Relaxed structures from a DFT study of an adlayer of SiCl on Ni/Si-terminated NiSi(010) (axes b < a < c)

They can include metastable forms and reference structures, such as a clean host or a free molecule. Learned potentials proposed many of the starting structures, and made any amorphous part.

A slab (ClNi40Si41), relaxed in rev-vdW-DF2 with the first 32 atoms held:
82
Lattice="11.2008 0 0 -5.6004 10.3126 0 0 0 25" pbc="T T F"
Ni 1.742 0.04 6
Ni 7.342 0.04 6
Si -0.473 0.931 6
Si 5.128 0.931 6
Ni 1.058 2.618 6
Ni 6.659 2.618 6
Si 3.273 3.509 6
Si 8.873 3.509 6
Ni 1.742 5.196 6
Ni 7.343 5.196 6
Si -0.473 6.087 6
Si 5.128 6.087 6
Ni 1.058 7.774 6
Ni 6.659 7.774 6
Si -2.328 8.666 6
Si 3.273 8.666 6
Si 2.328 1.647 7.682
Si 7.928 1.647 7.682
Ni -1.058 2.538 7.682
Ni 4.542 2.538 7.682
Si 0.473 4.225 7.682
Si 6.073 4.225 7.682
Ni -1.742 5.117 7.682
Ni 3.858 5.117 7.682
Si -3.273 6.803 7.682
Si 2.328 6.803 7.682
Ni -1.058 7.695 7.682
Ni 4.542 7.695 7.682
Si 0.473 9.382 7.682
Si 6.073 9.382 7.682
Ni -1.742 10.273 7.682
Ni 3.858 10.273 7.682
Ni 7.349 0.055 9.349
Si 5.144 0.942 9.339
Ni 1.046 2.63 9.344
Si 3.265 3.527 9.344
Si -2.343 8.672 9.341
Si 3.264 8.677 9.345
Ni 1.733 0.051 9.359
Si -0.49 0.938 9.364
Ni 6.662 2.632 9.378
Si 8.861 3.518 9.353
Ni 1.743 5.207 9.362
Ni 7.353 5.211 9.364
Si -0.467 6.087 9.351
Si 5.145 6.089 9.352
Ni 1.059 7.78 9.352
Ni 6.67 7.787 9.389
Si 2.343 1.658 11.009
Ni -1.107 2.541 11.029
Ni 4.527 2.561 11.005
Si 0.457 4.204 11.024
Ni -1.723 5.125 11.049
Si 2.345 6.805 11.04
Ni -1.069 7.69 10.999
Ni 4.539 7.699 11.01
Si 0.451 9.375 10.987
Si 6.031 9.406 11.032
Ni -1.727 10.28 10.997
Si 7.879 1.586 11.106
Si 6.084 4.231 11.051
Ni 3.901 5.126 11.051
Si -3.227 6.819 11.075
Ni 3.831 10.268 11.061
Ni 1.698 0.125 12.538
Ni 1.059 2.648 12.561
Ni 6.624 2.64 12.6
Ni 1.764 5.205 12.552
Ni 7.352 5.244 12.598
Ni 6.691 7.863 12.563
Si -0.433 0.939 12.683
Si 5.083 0.985 12.716
Si 3.199 3.462 12.682
Si 8.768 3.477 12.669
Si -0.345 6.009 12.67
Si 5.237 6.118 12.667
Ni 1.037 7.798 12.657
Si 3.201 8.608 12.663
Si -2.377 8.768 12.737
Ni 1.608 10.273 12.688
Si -0.314 9.136 13.916
Cl -0.186 9.131 15.992

A slab (ClNi40Si41), relaxed in rev-vdW-DF2 with the first 32 atoms held:
82
Lattice="11.2008 0 0 -5.6004 10.3126 0 0 0 25" pbc="T T F"
Ni 1.742 0.04 6
Ni 7.342 0.04 6
Si -0.473 0.931 6
Si 5.128 0.931 6
Ni 1.058 2.618 6
Ni 6.659 2.618 6
Si 3.273 3.509 6
Si 8.873 3.509 6
Ni 1.742 5.196 6
Ni 7.343 5.196 6
Si -0.473 6.087 6
Si 5.128 6.087 6
Ni 1.058 7.774 6
Ni 6.659 7.774 6
Si -2.328 8.666 6
Si 3.273 8.666 6
Si 2.328 1.647 7.682
Si 7.928 1.647 7.682
Ni -1.058 2.538 7.682
Ni 4.542 2.538 7.682
Si 0.473 4.225 7.682
Si 6.073 4.225 7.682
Ni -1.742 5.117 7.682
Ni 3.858 5.117 7.682
Si -3.273 6.803 7.682
Si 2.328 6.803 7.682
Ni -1.058 7.695 7.682
Ni 4.542 7.695 7.682
Si 0.473 9.382 7.682
Si 6.073 9.382 7.682
Ni -1.742 10.273 7.682
Ni 3.858 10.273 7.682
Ni 1.75 0.047 9.347
Si -0.448 0.948 9.331
Si 5.135 0.938 9.346
Si 8.878 3.524 9.344
Ni 7.349 5.207 9.35
Si -0.455 6.104 9.35
Si 5.141 6.1 9.339
Si 3.251 8.667 9.346
Ni 7.322 0.049 9.39
Ni 1.071 2.635 9.351
Ni 6.656 2.632 9.358
Si 3.273 3.5 9.358
Ni 1.752 5.199 9.356
Ni 1.051 7.791 9.37
Ni 6.664 7.788 9.366
Si -2.328 8.658 9.357
Si 7.966 1.688 11.019
Ni 4.534 2.524 11.047
Ni -1.05 2.553 11.021
Si 6.057 4.216 11.021
Ni -1.701 5.128 11.015
Ni 3.876 5.12 10.996
Si -3.244 6.805 11.03
Si 2.336 6.789 11.04
Ni 4.516 7.691 11.02
Si 6.041 9.385 11.016
Ni -1.74 10.254 10.983
Ni 3.858 10.289 10.967
Si 2.337 1.621 11.052
Si 0.501 4.2 11.056
Ni -1.081 7.696 11.073
Si 0.417 9.397 11.08
Ni 7.376 0.113 12.516
Ni 7.342 5.229 12.545
Ni 6.64 7.793 12.524
Ni 1.69 0.06 12.621
Si -0.419 0.898 12.613
Ni 1.082 2.625 12.623
Ni 6.715 2.694 12.575
Ni 1.778 5.206 12.594
Ni 1.076 7.811 12.573
Si 3.193 8.675 12.632
Si 5.248 0.969 12.728
Si 3.236 3.477 12.681
Si 8.847 3.526 12.683
Si -0.35 6.045 12.652
Si 5.197 6.047 12.651
Si -2.421 8.555 12.81
Si 3.448 0.263 14.021
Cl 3.385 0.415 16.09

A slab (Cl4Ni40Si44), relaxed in rev-vdW-DF2 with the first 32 atoms held:
88
Lattice="11.2008 0 0 -5.6004 10.3126 0 0 0 25" pbc="T T F"
Ni 1.742 0.04 6
Ni 7.342 0.04 6
Si -0.473 0.931 6
Si 5.128 0.931 6
Ni 1.058 2.618 6
Ni 6.659 2.618 6
Si 3.273 3.509 6
Si 8.873 3.509 6
Ni 1.742 5.196 6
Ni 7.343 5.196 6
Si -0.473 6.087 6
Si 5.128 6.087 6
Ni 1.058 7.774 6
Ni 6.659 7.774 6
Si -2.328 8.666 6
Si 3.273 8.666 6
Si 2.328 1.647 7.682
Si 7.928 1.647 7.682
Ni -1.058 2.538 7.682
Ni 4.542 2.538 7.682
Si 0.473 4.225 7.682
Si 6.073 4.225 7.682
Ni -1.742 5.117 7.682
Ni 3.858 5.117 7.682
Si -3.273 6.803 7.682
Si 2.328 6.803 7.682
Ni -1.058 7.695 7.682
Ni 4.542 7.695 7.682
Si 0.473 9.382 7.682
Si 6.073 9.382 7.682
Ni -1.742 10.273 7.682
Ni 3.858 10.273 7.682
Si -0.478 0.932 9.349
Si 3.254 3.52 9.335
Si 8.855 3.521 9.335
Si 5.123 6.089 9.349
Si -2.346 8.676 9.335
Si 3.254 8.677 9.334
Ni 1.743 0.057 9.355
Ni 7.343 0.057 9.355
Si 5.122 0.931 9.35
Ni 1.061 2.624 9.4
Ni 6.661 2.623 9.399
Ni 1.743 5.213 9.355
Ni 7.343 5.213 9.355
Si -0.479 6.088 9.35
Ni 1.06 7.78 9.399
Ni 6.662 7.78 9.4
Ni -1.091 2.526 10.997
Ni 4.509 2.524 10.997
Si 0.422 4.233 10.986
Si 6.021 4.231 10.984
Ni -1.747 5.095 11.046
Ni 3.854 5.096 11.042
Ni -1.092 7.68 10.998
Ni 4.51 7.682 10.995
Si 0.421 9.387 10.985
Si 6.022 9.389 10.985
Ni -1.748 10.251 11.045
Ni 3.855 10.252 11.043
Si 2.345 1.636 11.097
Si 7.947 1.637 11.093
Si -3.256 6.791 11.097
Si 2.347 6.795 11.093
Ni 1.652 0.041 12.583
Ni 7.256 0.043 12.578
Ni 1.01 2.681 12.643
Ni 6.609 2.676 12.64
Ni 1.658 5.201 12.578
Ni 7.25 5.195 12.583
Ni 1.011 7.835 12.642
Ni 6.607 7.835 12.641
Si -0.444 0.937 12.74
Si 5.158 0.93 12.741
Si 3.186 3.522 12.73
Si 8.782 3.518 12.732
Si -0.44 6.088 12.742
Si 5.154 6.091 12.738
Si -2.418 8.675 12.732
Si 3.185 8.677 12.73
Si -0.402 3.939 13.946
Si 5.206 3.941 13.945
Si -0.401 9.093 13.945
Si 5.203 9.101 13.945
Cl -0.249 3.909 16.015
Cl 5.358 3.914 16.013
Cl -0.247 9.064 16.014
Cl 5.357 9.073 16.013

A slab (Cl4Ni40Si44), relaxed in rev-vdW-DF2 with the first 32 atoms held:
88
Lattice="11.2008 0 0 -5.6004 10.3126 0 0 0 25" pbc="T T F"
Ni 1.742 0.04 6
Ni 7.342 0.04 6
Si -0.473 0.931 6
Si 5.128 0.931 6
Ni 1.058 2.618 6
Ni 6.659 2.618 6
Si 3.273 3.509 6
Si 8.873 3.509 6
Ni 1.742 5.196 6
Ni 7.343 5.196 6
Si -0.473 6.087 6
Si 5.128 6.087 6
Ni 1.058 7.774 6
Ni 6.659 7.774 6
Si -2.328 8.666 6
Si 3.273 8.666 6
Si 2.328 1.647 7.682
Si 7.928 1.647 7.682
Ni -1.058 2.538 7.682
Ni 4.542 2.538 7.682
Si 0.473 4.225 7.682
Si 6.073 4.225 7.682
Ni -1.742 5.117 7.682
Ni 3.858 5.117 7.682
Si -3.273 6.803 7.682
Si 2.328 6.803 7.682
Ni -1.058 7.695 7.682
Ni 4.542 7.695 7.682
Si 0.473 9.382 7.682
Si 6.073 9.382 7.682
Ni -1.742 10.273 7.682
Ni 3.858 10.273 7.682
Si -0.447 0.936 9.324
Si 5.154 0.936 9.324
Ni 1.074 2.632 9.341
Ni 6.674 2.632 9.341
Si 3.278 3.53 9.338
Si 8.878 3.53 9.338
Ni 1.73 0.044 9.387
Ni 7.331 0.044 9.387
Ni 1.753 5.217 9.357
Ni 7.353 5.217 9.357
Si -0.476 6.112 9.356
Si 5.124 6.112 9.356
Ni 1.053 7.79 9.405
Ni 6.654 7.79 9.405
Si -2.338 8.656 9.366
Si 3.263 8.656 9.366
Si 2.378 1.691 10.996
Si 7.979 1.691 10.996
Ni -1.023 2.532 10.982
Ni 4.578 2.532 10.982
Si 0.503 4.181 11.006
Si 6.103 4.181 11.006
Ni -1.711 5.108 11.034
Ni 3.889 5.108 11.034
Ni -1.737 10.286 10.975
Ni 3.863 10.286 10.975
Si -3.294 6.743 11.087
Si 2.306 6.742 11.087
Ni -1.106 7.709 11.109
Ni 4.494 7.709 11.109
Si 0.408 9.435 11.077
Si 6.009 9.435 11.077
Ni 1.724 0.134 12.634
Ni 7.325 0.134 12.634
Ni 1.736 5.086 12.618
Ni 7.336 5.086 12.618
Ni 1.023 7.819 12.561
Ni 6.624 7.819 12.561
Si -2.504 8.69 12.63
Si 3.097 8.69 12.63
Si -0.367 6.061 12.68
Si 5.233 6.061 12.68
Si -0.376 1.133 12.771
Si 5.225 1.133 12.771
Ni 1.402 2.599 12.877
Ni 7.002 2.599 12.877
Si 3.539 3.628 12.851
Si 9.139 3.628 12.851
Si 3.153 1.318 13.93
Si 8.753 1.318 13.93
Si 0.047 4.016 14.04
Si 5.647 4.016 14.04
Cl 3.137 1.221 16.001
Cl 8.737 1.221 16.001
Cl 0.102 4.351 16.085
Cl 5.702 4.351 16.085

A slab (Cl4Ni40Si44), relaxed in rev-vdW-DF2 with the first 32 atoms held:
88
Lattice="11.2008 0 0 -5.6004 10.3126 0 0 0 25" pbc="T T F"
Ni 1.742 0.04 6
Ni 7.342 0.04 6
Si -0.473 0.931 6
Si 5.128 0.931 6
Ni 1.058 2.618 6
Ni 6.659 2.618 6
Si 3.273 3.509 6
Si 8.873 3.509 6
Ni 1.742 5.196 6
Ni 7.343 5.196 6
Si -0.473 6.087 6
Si 5.128 6.087 6
Ni 1.058 7.774 6
Ni 6.659 7.774 6
Si -2.328 8.666 6
Si 3.273 8.666 6
Si 2.328 1.647 7.682
Si 7.928 1.647 7.682
Ni -1.058 2.538 7.682
Ni 4.542 2.538 7.682
Si 0.473 4.225 7.682
Si 6.073 4.225 7.682
Ni -1.742 5.117 7.682
Ni 3.858 5.117 7.682
Si -3.273 6.803 7.682
Si 2.328 6.803 7.682
Ni -1.058 7.695 7.682
Ni 4.542 7.695 7.682
Si 0.473 9.382 7.682
Si 6.073 9.382 7.682
Ni -1.742 10.273 7.682
Ni 3.858 10.273 7.682
Ni 1.752 0.038 9.34
Si -0.458 0.945 9.331
Ni 6.661 2.633 9.347
Si 3.259 3.514 9.349
Ni 7.357 5.207 9.345
Si 5.138 6.09 9.339
Si 3.247 8.676 9.335
Ni 7.322 0.059 9.383
Si 5.12 0.942 9.354
Ni 1.061 2.638 9.379
Si 8.889 3.522 9.353
Ni 1.739 5.207 9.401
Si -0.457 6.094 9.352
Ni 1.06 7.792 9.396
Ni 6.662 7.782 9.372
Si -2.322 8.666 9.354
Si 2.331 1.589 11.009
Si 7.949 1.677 11.019
Ni -1.018 2.539 11.035
Ni 4.505 2.524 11.029
Si 6.079 4.222 11
Ni -1.7 5.1 11.036
Ni 3.886 5.105 11.017
Si -3.257 6.77 11.034
Ni -1.069 7.681 11.044
Ni 4.519 7.703 10.995
Si 6.043 9.403 10.988
Ni -1.74 10.248 11.037
Ni 3.858 10.289 11
Si 0.489 4.207 11.119
Si 2.387 6.813 11.053
Si 0.4 9.417 11.059
Ni 1.142 7.883 12.54
Ni 7.25 0.157 12.555
Ni 6.693 2.706 12.644
Ni 1.777 5.229 12.574
Ni 6.606 7.787 12.616
Si -0.501 0.972 12.717
Ni 1.213 2.534 12.686
Si 8.835 3.422 12.684
Ni 7.375 5.187 12.735
Si -0.324 6.144 12.732
Si 5.199 6.058 12.659
Si -2.419 8.625 12.746
Si 3.355 3.59 12.836
Si 3.233 8.819 12.752
Ni -3.981 10.28 12.752
Si 5.139 1.087 12.854
Si 3.01 1.28 13.943
Si 5.467 4.048 14.013
Si -2.342 6.522 13.97
Si 5.293 9.142 13.954
Cl 2.906 1.359 16.016
Cl -2.456 6.538 16.043
Cl 5.408 9.041 16.018
Cl 5.558 4.206 16.073

A slab (Cl4Ni40Si44), relaxed in rev-vdW-DF2 with the first 32 atoms held:
88
Lattice="11.2008 0 0 -5.6004 10.3126 0 0 0 25" pbc="T T F"
Ni 1.742 0.04 6
Ni 7.342 0.04 6
Si -0.473 0.931 6
Si 5.128 0.931 6
Ni 1.058 2.618 6
Ni 6.659 2.618 6
Si 3.273 3.509 6
Si 8.873 3.509 6
Ni 1.742 5.196 6
Ni 7.343 5.196 6
Si -0.473 6.087 6
Si 5.128 6.087 6
Ni 1.058 7.774 6
Ni 6.659 7.774 6
Si -2.328 8.666 6
Si 3.273 8.666 6
Si 2.328 1.647 7.682
Si 7.928 1.647 7.682
Ni -1.058 2.538 7.682
Ni 4.542 2.538 7.682
Si 0.473 4.225 7.682
Si 6.073 4.225 7.682
Ni -1.742 5.117 7.682
Ni 3.858 5.117 7.682
Si -3.273 6.803 7.682
Si 2.328 6.803 7.682
Ni -1.058 7.695 7.682
Ni 4.542 7.695 7.682
Si 0.473 9.382 7.682
Si 6.073 9.382 7.682
Ni -1.742 10.273 7.682
Ni 3.858 10.273 7.682
Si 3.246 3.515 9.344
Si 8.864 3.494 9.341
Ni 7.341 5.196 9.331
Si -0.467 6.109 9.333
Si 5.145 6.096 9.329
Ni 1.066 7.792 9.337
Si -2.339 8.686 9.344
Ni 7.356 0.042 9.36
Ni 1.745 0.059 9.396
Si -0.459 0.945 9.367
Si 5.129 0.935 9.353
Ni 1.062 2.645 9.413
Ni 6.658 2.615 9.37
Ni 1.723 5.216 9.386
Ni 6.656 7.796 9.371
Si 3.301 8.683 9.363
Si 7.947 1.608 11.043
Ni 4.503 2.542 11.011
Si 6.028 4.243 10.974
Ni -1.781 5.104 10.958
Ni 3.859 5.124 10.992
Si -3.273 6.762 10.992
Si 2.354 6.845 11.007
Ni -1.091 7.684 11.008
Ni 4.588 7.677 11.028
Si 0.465 9.343 10.999
Si 2.369 1.669 11.086
Ni -1.064 2.553 11.072
Si 0.397 4.302 11.078
Si 6.13 9.316 11.116
Ni -1.705 10.275 11.052
Ni 3.924 10.281 11.08
Ni 7.32 0.002 12.58
Ni 1.792 0.055 12.585
Ni 6.635 2.641 12.574
Ni 1.103 2.74 12.572
Si 8.746 3.511 12.62
Si 5.207 0.943 12.727
Si -0.29 0.961 12.655
Ni 1.628 5.347 12.667
Ni 6.823 7.653 12.696
Ni 1.131 7.814 12.73
Si 3.299 8.687 12.694
Si 3.183 3.722 12.82
Ni 7.142 5.108 12.805
Si -0.518 6.216 12.766
Si 4.994 6.179 12.827
Si -2.25 8.711 12.838
Si 5.303 3.869 13.907
Si -2.602 6.432 13.929
Si 2.891 6.664 14.024
Si -0.161 9.215 14.013
Cl 5.407 3.755 15.973
Cl -2.643 6.552 16.002
Cl 2.856 6.786 16.087
Cl -0.004 9.447 16.066

A slab (Cl6Ni40Si46), relaxed in rev-vdW-DF2 with the first 32 atoms held:
92
Lattice="11.2008 0 0 -5.6004 10.3126 0 0 0 25" pbc="T T F"
Ni 1.742 0.04 6
Ni 7.342 0.04 6
Si -0.473 0.931 6
Si 5.128 0.931 6
Ni 1.058 2.618 6
Ni 6.659 2.618 6
Si 3.273 3.509 6
Si 8.873 3.509 6
Ni 1.742 5.196 6
Ni 7.343 5.196 6
Si -0.473 6.087 6
Si 5.128 6.087 6
Ni 1.058 7.774 6
Ni 6.659 7.774 6
Si -2.328 8.666 6
Si 3.273 8.666 6
Si 2.328 1.647 7.682
Si 7.928 1.647 7.682
Ni -1.058 2.538 7.682
Ni 4.542 2.538 7.682
Si 0.473 4.225 7.682
Si 6.073 4.225 7.682
Ni -1.742 5.117 7.682
Ni 3.858 5.117 7.682
Si -3.273 6.803 7.682
Si 2.328 6.803 7.682
Ni -1.058 7.695 7.682
Ni 4.542 7.695 7.682
Si 0.473 9.382 7.682
Si 6.073 9.382 7.682
Ni -1.742 10.273 7.682
Ni 3.858 10.273 7.682
Si 5.136 0.925 9.341
Si 3.26 3.515 9.333
Si 8.863 3.519 9.339
Ni 7.341 5.201 9.343
Si -0.484 6.107 9.35
Si 5.139 6.103 9.34
Ni 1.053 7.785 9.345
Si -2.351 8.685 9.345
Ni 7.352 0.033 9.361
Ni 1.733 0.061 9.414
Si -0.449 0.935 9.359
Ni 1.077 2.635 9.388
Ni 6.664 2.621 9.359
Ni 1.729 5.214 9.357
Ni 6.648 7.801 9.393
Si 3.289 8.668 9.366
Si 7.979 1.632 10.978
Ni -1.069 2.541 11.004
Ni 4.574 2.527 10.984
Si 6.062 4.225 11.005
Si 0.428 4.263 11.009
Ni -1.763 5.104 11.015
Ni 3.84 5.113 10.987
Si -3.287 6.752 11.011
Si 2.304 6.799 11.027
Ni -1.119 7.685 11.019
Si 0.441 9.357 10.998
Ni -1.729 10.28 11.043
Ni 3.919 10.268 11.042
Si 2.404 1.698 11.08
Ni 4.548 7.675 11.058
Si 6.063 9.36 11.13
Ni 7.342 0.024 12.61
Ni 1.675 0.145 12.595
Ni 1.16 2.755 12.636
Ni 6.734 7.673 12.646
Si 5.209 0.98 12.743
Ni 6.822 2.56 12.706
Ni 1.038 7.789 12.692
Si 3.2 8.646 12.692
Si 3.277 3.679 12.772
Ni 7.119 5.111 12.805
Ni 1.563 5.252 12.77
Si 4.976 6.113 12.821
Si -2.38 8.771 12.791
Si -0.412 1.165 12.86
Si 8.939 3.697 12.879
Si -0.641 6.253 12.88
Si 8.636 1.359 13.907
Si 5.37 3.786 13.945
Si -0.125 4.014 13.979
Si -2.788 6.524 13.987
Si 2.896 6.647 14.042
Si -0.277 9.214 13.978
Cl 8.498 1.311 15.973
Cl 5.355 3.796 16.014
Cl -0.04 4.104 16.045
Cl -2.944 6.796 16.035
Cl -0.139 9.318 16.04
Cl 2.856 6.856 16.099

A slab (Cl6Ni40Si46), relaxed in rev-vdW-DF2 with the first 32 atoms held:
92
Lattice="11.2008 0 0 -5.6004 10.3126 0 0 0 25" pbc="T T F"
Ni 1.742 0.04 6
Ni 7.342 0.04 6
Si -0.473 0.931 6
Si 5.128 0.931 6
Ni 1.058 2.618 6
Ni 6.659 2.618 6
Si 3.273 3.509 6
Si 8.873 3.509 6
Ni 1.742 5.196 6
Ni 7.343 5.196 6
Si -0.473 6.087 6
Si 5.128 6.087 6
Ni 1.058 7.774 6
Ni 6.659 7.774 6
Si -2.328 8.666 6
Si 3.273 8.666 6
Si 2.328 1.647 7.682
Si 7.928 1.647 7.682
Ni -1.058 2.538 7.682
Ni 4.542 2.538 7.682
Si 0.473 4.225 7.682
Si 6.073 4.225 7.682
Ni -1.742 5.117 7.682
Ni 3.858 5.117 7.682
Si -3.273 6.803 7.682
Si 2.328 6.803 7.682
Ni -1.058 7.695 7.682
Ni 4.542 7.695 7.682
Si 0.473 9.382 7.682
Si 6.073 9.382 7.682
Ni -1.742 10.273 7.682
Ni 3.858 10.273 7.682
Si 3.251 3.509 9.334
Si 8.851 3.509 9.334
Ni 1.738 5.209 9.334
Ni 7.339 5.209 9.334
Si -0.458 6.104 9.321
Si 5.143 6.104 9.321
Ni 1.749 0.057 9.381
Ni 7.349 0.057 9.381
Si -0.469 0.94 9.361
Si 5.131 0.94 9.361
Ni 1.074 2.626 9.413
Ni 6.674 2.626 9.413
Ni 1.058 7.788 9.363
Ni 6.659 7.788 9.363
Si -2.337 8.68 9.352
Si 3.263 8.68 9.352
Ni -1.079 2.554 10.999
Ni 4.521 2.554 10.999
Si 0.429 4.287 10.997
Si 6.03 4.287 10.997
Ni -1.752 5.117 10.952
Ni 3.848 5.117 10.952
Ni -1.085 7.679 11.015
Ni 4.516 7.679 11.015
Si 0.458 9.339 11.008
Si 6.059 9.339 11.008
Si 2.377 1.647 11.108
Si 7.978 1.647 11.108
Si -3.32 6.748 11.052
Si 2.28 6.748 11.052
Ni -1.711 10.264 11.067
Ni 3.889 10.264 11.067
Ni 1.075 2.716 12.595
Ni 6.675 2.716 12.595
Ni -3.88 10.276 12.571
Ni 1.72 10.276 12.572
Si -0.342 0.99 12.694
Si 5.259 0.99 12.695
Si 3.144 3.796 12.77
Si 8.744 3.796 12.77
Si -0.731 6.241 12.845
Si 4.869 6.241 12.845
Ni 1.111 7.742 12.766
Ni 6.712 7.742 12.766
Si -2.24 8.695 12.831
Si 3.36 8.695 12.831
Ni 1.327 5.2 12.927
Ni 6.927 5.2 12.927
Si -0.376 3.817 13.925
Si 5.224 3.817 13.924
Si -2.826 6.54 14.048
Si 2.774 6.54 14.048
Si -0.131 9.268 14.006
Si 5.469 9.268 14.005
Cl -0.349 3.657 15.987
Cl 5.252 3.657 15.987
Cl -2.734 6.779 16.102
Cl 2.867 6.779 16.102
Cl 0.068 9.522 16.052
Cl 5.669 9.522 16.051

A slab (Cl6Ni40Si46), relaxed in rev-vdW-DF2 with the first 32 atoms held:
92
Lattice="11.2008 0 0 -5.6004 10.3126 0 0 0 25" pbc="T T F"
Ni 1.742 0.04 6
Ni 7.342 0.04 6
Si -0.473 0.931 6
Si 5.128 0.931 6
Ni 1.058 2.618 6
Ni 6.659 2.618 6
Si 3.273 3.509 6
Si 8.873 3.509 6
Ni 1.742 5.196 6
Ni 7.343 5.196 6
Si -0.473 6.087 6
Si 5.128 6.087 6
Ni 1.058 7.774 6
Ni 6.659 7.774 6
Si -2.328 8.666 6
Si 3.273 8.666 6
Si 2.328 1.647 7.682
Si 7.928 1.647 7.682
Ni -1.058 2.538 7.682
Ni 4.542 2.538 7.682
Si 0.473 4.225 7.682
Si 6.073 4.225 7.682
Ni -1.742 5.117 7.682
Ni 3.858 5.117 7.682
Si -3.273 6.803 7.682
Si 2.328 6.803 7.682
Ni -1.058 7.695 7.682
Ni 4.542 7.695 7.682
Si 0.473 9.382 7.682
Si 6.073 9.382 7.682
Ni -1.742 10.273 7.682
Ni 3.858 10.273 7.682
Ni 7.346 0.052 9.341
Si 5.132 0.935 9.338
Si 3.24 3.516 9.331
Ni 7.341 5.201 9.341
Si -0.462 6.105 9.35
Si 5.118 6.089 9.35
Si -2.353 8.673 9.328
Ni 1.735 0.056 9.375
Si -0.473 0.944 9.357
Ni 1.063 2.622 9.388
Ni 6.661 2.628 9.375
Si 8.872 3.525 9.356
Ni 1.736 5.224 9.383
Ni 1.077 7.791 9.398
Ni 6.651 7.773 9.364
Si 3.272 8.68 9.358
Si 7.939 1.622 11.025
Ni -1.097 2.527 11.034
Ni 4.527 2.542 10.987
Si 0.426 4.21 10.988
Si 6.052 4.229 11.005
Ni -1.708 5.112 11.033
Ni 3.817 5.111 11.027
Si -3.251 6.777 11.001
Ni -1.084 7.709 11.003
Ni 4.533 7.674 11.024
Si 6.051 9.348 10.997
Si 0.452 9.405 11.002
Ni -1.775 10.267 11.002
Ni 3.893 10.266 11.047
Si 2.324 1.619 11.117
Si 2.342 6.83 11.138
Ni 7.235 0.071 12.719
Si 5.135 0.981 12.654
Ni 6.726 2.627 12.718
Ni 1.087 2.671 12.655
Si 3.219 3.572 12.726
Ni 1.54 5.201 12.657
Ni 7.269 5.177 12.676
Si 5.155 6.075 12.7
Ni 6.757 7.723 12.716
Ni 1.106 7.893 12.703
Ni -4.087 10.289 12.705
Si -2.296 8.78 12.786
Si 3.265 8.808 12.821
Si -0.56 1.126 12.933
Si 8.938 3.679 12.893
Si -0.54 6.354 12.905
Si 5.371 9.051 13.937
Si 8.486 1.452 13.997
Si 5.263 3.947 13.97
Si -0.122 4.031 13.964
Si -2.702 6.525 13.978
Si -0.209 9.24 14.007
Cl 5.301 4.024 16.038
Cl 0.117 4.189 16.016
Cl -2.806 6.622 16.04
Cl 5.468 9.139 16.007
Cl 8.386 1.629 16.058
Cl -0.168 9.418 16.065

A slab (Cl6Ni40Si46), relaxed in rev-vdW-DF2 with the first 32 atoms held:
92
Lattice="11.2008 0 0 -5.6004 10.3126 0 0 0 25" pbc="T T F"
Ni 1.742 0.04 6
Ni 7.342 0.04 6
Si -0.473 0.931 6
Si 5.128 0.931 6
Ni 1.058 2.618 6
Ni 6.659 2.618 6
Si 3.273 3.509 6
Si 8.873 3.509 6
Ni 1.742 5.196 6
Ni 7.343 5.196 6
Si -0.473 6.087 6
Si 5.128 6.087 6
Ni 1.058 7.774 6
Ni 6.659 7.774 6
Si -2.328 8.666 6
Si 3.273 8.666 6
Si 2.328 1.647 7.682
Si 7.928 1.647 7.682
Ni -1.058 2.538 7.682
Ni 4.542 2.538 7.682
Si 0.473 4.225 7.682
Si 6.073 4.225 7.682
Ni -1.742 5.117 7.682
Ni 3.858 5.117 7.682
Si -3.273 6.803 7.682
Si 2.328 6.803 7.682
Ni -1.058 7.695 7.682
Ni 4.542 7.695 7.682
Si 0.473 9.382 7.682
Si 6.073 9.382 7.682
Ni -1.742 10.273 7.682
Ni 3.858 10.273 7.682
Ni 7.357 0.042 9.33
Si 5.142 0.935 9.323
Si 3.249 3.527 9.329
Si 5.127 6.086 9.349
Si -2.37 8.672 9.329
Ni 1.72 0.053 9.397
Si -0.463 0.927 9.361
Ni 1.062 2.625 9.382
Ni 6.666 2.631 9.362
Si 8.866 3.526 9.35
Ni 1.735 5.221 9.374
Ni 7.338 5.21 9.356
Si -0.473 6.1 9.353
Ni 1.074 7.779 9.393
Ni 6.649 7.784 9.361
Si 3.276 8.67 9.352
Si 7.96 1.609 10.991
Ni -1.083 2.525 11.013
Ni 4.558 2.543 10.967
Si 0.411 4.232 10.981
Si 6.061 4.226 11.009
Ni -1.744 5.111 11.037
Ni 3.837 5.111 11.036
Si -3.284 6.782 11.036
Ni -1.103 7.699 10.982
Ni 4.553 7.667 10.992
Si 0.425 9.404 10.955
Ni 3.897 10.244 11.047
Ni -1.758 10.279 10.989
Si 2.377 1.669 11.061
Si 2.362 6.816 11.111
Si 6.056 9.346 11.111
Ni 1.668 0.108 12.605
Ni 1.129 2.709 12.611
Ni 1.552 5.215 12.644
Ni 1.026 7.863 12.599
Ni 7.253 0.033 12.662
Si 5.15 0.972 12.658
Ni 6.771 2.558 12.701
Si 3.268 3.594 12.734
Ni 7.212 5.111 12.727
Ni 6.774 7.741 12.745
Si 5.049 6.063 12.829
Si 3.187 8.701 12.773
Si -2.318 8.776 12.767
Si -0.445 1.095 12.852
Si 8.943 3.65 12.895
Si -0.59 6.312 12.89
Si 8.61 1.324 13.921
Si -0.113 4.017 13.942
Si 5.357 3.856 13.962
Si -2.751 6.509 13.992
Si -0.208 9.212 13.967
Si 4.958 8.049 14.118
Cl 8.525 1.374 15.992
Cl 5.385 3.856 16.03
Cl 0.12 4.155 15.995
Cl -0.089 9.317 16.025
Cl -2.8 6.669 16.055
Cl 4.784 8.023 16.181
